Relaxed structures: Fm-3m Pt(111) on Pm-3m ScRh3(111)

4 cells of Pt(111) on 1 of ScRh3(111), with [01-1] along [10-1]; the film is strained by −1.1% and −1.1% in the plane and +1.7% along its normal. The learned potential PET-MAD placed the film on the substrate, for up to three pairs of terminations. DFT then relaxed up to 6 Å on each side of the interface, with the rest of the substrate held and the rest of the film rigid, and the same atoms of each slab alone.

The interface (Pt24Rh18Sc6), relaxed in r2SCAN+rVV10:
48
Lattice="5.5025 0 0 -2.7513 4.7653 0 0 0 38.4" pbc="T T F"
Sc 2.754 1.59 6.712
Rh 0.002 1.598 6.798
Rh -1.369 3.971 6.795
Rh 1.371 3.97 6.796
Rh 1.388 0.804 8.954
Rh 4.114 0.802 8.956
Sc -0.002 3.181 8.99
Rh 2.75 3.162 8.955
Sc 0 0 11.197
Rh 2.751 0 11.197
Rh -1.376 2.383 11.197
Rh 1.376 2.383 11.197
Sc 2.756 1.586 13.448
Rh -1.367 3.966 13.45
Rh 0.007 1.589 13.45
Rh 1.378 3.964 13.45
Rh 1.377 0.787 15.691
Rh 4.139 0.787 15.69
Sc 0.006 3.173 15.685
Rh 2.757 3.178 15.691
Rh 2.758 0.006 17.917
Rh 1.399 2.368 17.917
Rh 4.124 2.372 17.917
Sc -2.745 4.761 17.882
Pt 0.006 3.173 20.105
Pt 1.383 0.791 20.159
Pt 4.133 0.79 20.156
Pt 2.757 3.171 20.159
Pt -0.001 1.591 22.456
Pt 2.751 1.588 22.521
Pt -1.372 3.968 22.459
Pt 1.373 3.969 22.456
Pt 2.709 0.019 24.784
Pt 5.462 0.022 24.771
Pt 1.33 2.408 24.783
Pt 4.088 2.408 24.784
Pt 1.274 0.851 27.071
Pt 4.026 0.851 27.071
Pt -0.101 3.234 27.071
Pt 2.65 3.234 27.071
Pt -0.1 1.646 29.36
Pt 2.651 1.646 29.36
Pt -1.476 4.028 29.36
Pt 1.275 4.028 29.36
Pt 2.648 0.059 31.689
Pt 5.399 0.059 31.689
Pt 1.272 2.442 31.689
Pt 4.023 2.442 31.689

The strained slab of Fm-3m Pt(111) alone (Pt24), relaxed in r2SCAN+rVV10:
24
Lattice="5.5025 0 0 -2.7513 4.7653 0 0 0 25.6" pbc="T T F"
Pt 1.538 0.722 7.051
Pt 4.289 0.722 7.051
Pt 0.162 3.105 7.051
Pt 2.914 3.105 7.051
Pt 0.122 1.533 9.374
Pt 2.873 1.533 9.374
Pt -1.253 3.915 9.374
Pt 1.498 3.915 9.374
Pt -1.331 2.367 11.664
Pt 1.421 2.367 11.664
Pt -2.706 4.75 11.664
Pt 0.045 4.75 11.664
Pt 1.399 0.79 13.943
Pt 4.15 0.79 13.943
Pt 0.023 3.172 13.943
Pt 2.774 3.172 13.943
Pt 0.024 1.584 16.232
Pt 2.775 1.584 16.232
Pt -1.352 3.967 16.232
Pt 1.4 3.967 16.232
Pt -1.355 2.38 18.561
Pt 1.396 2.38 18.561
Pt -2.731 4.763 18.561
Pt 0.021 4.763 18.561
